Relaxed structures: V9Mo2

Films of V9Mo2 with (110) faces were cut to different thicknesses. Each has the bulk's composition, and bare surfaces. Indices refer to the conventional cell of the ordered crystal (C2/m). On the cubic axes of the simpler crystal in which V and Mo aren't told apart, (110) is of the type {653}. The in-plane lattice was held at the bulk's, and all atoms relaxed.

The (110) surface of V9Mo2 (C2/m), 4.0 Å film, relaxed in r2SCAN:
11
Lattice="6.4909 -0.0022 0 -3.0993 5.8076 0 0 0 16.5849" pbc="T T F"
V 1.959 0.589 6.849
V 3.049 5.076 7.126
Mo 0.604 4.204 7.206
V -1.708 3.32 7.644
V 2.355 2.54 8.218
V -0.001 1.591 8.292
V 4.135 0.64 8.367
V -1.392 5.67 8.941
Mo 2.787 4.784 9.379
V 0.342 3.911 9.459
V 4.531 2.591 9.736

The (110) surface of V9Mo2 (C2/m), 4.0 Å film, relaxed in PBEsol:
11
Lattice="6.4711 0.0021 0 -3.086 5.7535 0 0 0 16.5849" pbc="T T F"
V 1.961 0.59 6.861
V 3.058 5.053 7.124
Mo 0.608 4.18 7.22
V -1.7 3.303 7.636
V 2.349 2.52 8.213
V 0.001 1.577 8.292
V 4.123 0.636 8.372
V -1.385 5.605 8.949
Mo 2.778 4.73 9.365
V 0.328 3.857 9.46
V 4.511 2.566 9.724

The (110) surface of V9Mo2 (C2/m), 7.9 Å film, relaxed in r2SCAN:
22
Lattice="6.4909 -0.0022 0 -3.0993 5.8076 0 0 0 20.5439" pbc="T T F"
V 2.104 0.293 6.792
V 3.075 5.12 7.068
Mo 0.581 4.241 7.267
V -1.719 3.362 7.582
V 2.364 2.498 8.033
V 0.046 1.567 8.279
V 4.109 0.69 8.625
V -1.391 5.593 9.013
Mo 2.737 4.644 9.379
V 0.311 3.744 9.705
V 4.459 2.839 10.051
V 2.031 1.932 10.493
V -0.313 1.03 10.839
Mo 3.753 0.127 11.164
V -1.71 4.988 11.531
V 2.381 4.082 11.919
V -0.048 3.207 12.265
V 4.125 2.273 12.511
V 1.717 1.412 12.961
Mo 5.908 0.53 13.276
V 0.315 5.459 13.476
V -2.105 4.48 13.752

The (110) surface of V9Mo2 (C2/m), 7.9 Å film, relaxed in PBEsol:
22
Lattice="6.4711 0.0021 0 -3.086 5.7535 0 0 0 20.5439" pbc="T T F"
V 2.112 0.283 6.809
V 3.083 5.095 7.088
Mo 0.593 4.212 7.293
V -1.72 3.344 7.607
V 2.356 2.474 8.043
V 0.048 1.554 8.3
V 4.096 0.687 8.639
V -1.378 5.538 9.03
Mo 2.732 4.607 9.392
V 0.314 3.706 9.72
V 4.443 2.818 10.057
V 2.029 1.915 10.487
V -0.313 1.025 10.824
Mo 3.741 0.126 11.152
V -1.706 4.946 11.514
V 2.376 4.045 11.905
V -0.046 3.177 12.244
V 4.117 2.259 12.501
V 1.721 1.387 12.937
Mo 5.88 0.521 13.25
V 0.304 5.391 13.456
V -2.11 4.448 13.735

The (110) surface of V9Mo2 (C2/m), 11.9 Å film, relaxed in r2SCAN:
33
Lattice="6.4909 -0.0022 0 -3.0993 5.8076 0 0 0 24.5029" pbc="T T F"
V 2.105 0.251 6.807
V 3.056 5.084 7.069
Mo 0.576 4.187 7.255
V -1.722 3.332 7.578
V 2.358 2.456 8.047
V 0.033 1.527 8.294
V 4.109 0.647 8.622
V -1.387 5.553 9.011
Mo 2.73 4.609 9.377
V 0.309 3.705 9.709
V 4.455 2.815 10.065
V 2.026 1.893 10.483
V -0.362 1.001 10.82
Mo 3.738 0.101 11.179
V -1.672 4.957 11.534
V 2.383 4.048 11.894
V -0.001 3.182 12.251
V 4.106 2.314 12.609
V 1.67 1.408 12.969
Mo 5.85 0.454 13.324
V 0.36 5.363 13.683
V -2.028 4.472 14.02
V 2.034 3.547 14.438
V -0.311 2.66 14.794
Mo 3.758 1.754 15.126
V 1.385 0.811 15.492
V 2.379 5.715 15.881
V -0.035 4.838 16.209
V 4.13 3.906 16.456
V 1.72 3.033 16.925
Mo -0.579 2.178 17.248
V 3.432 1.278 17.434
V 0.992 0.306 17.696

The (110) surface of V9Mo2 (C2/m), 11.9 Å film, relaxed in PBEsol:
33
Lattice="6.4711 0.0021 0 -3.086 5.7535 0 0 0 24.5029" pbc="T T F"
V 2.096 0.256 6.846
V 3.058 5.061 7.105
Mo 0.583 4.17 7.303
V -1.722 3.318 7.621
V 2.349 2.443 8.073
V 0.032 1.521 8.326
V 4.094 0.652 8.652
V -1.379 5.506 9.048
Mo 2.726 4.579 9.408
V 0.31 3.678 9.74
V 4.44 2.794 10.086
V 2.023 1.881 10.493
V -0.356 1.002 10.831
Mo 3.729 0.106 11.186
V -1.673 4.915 11.541
V 2.379 4.016 11.898
V 0.001 3.154 12.251
V 4.094 2.294 12.605
V 1.676 1.393 12.962
Mo 5.83 0.45 13.317
V 0.358 5.306 13.672
V -2.021 4.426 14.01
V 2.033 3.515 14.417
V -0.308 2.63 14.763
Mo 3.747 1.731 15.095
V 1.381 0.801 15.455
V 2.379 5.658 15.851
V -0.03 4.787 16.177
V 4.124 3.867 16.43
V 1.724 2.989 16.882
Mo -0.581 2.137 17.2
V 3.415 1.249 17.398
V 0.992 0.298 17.657
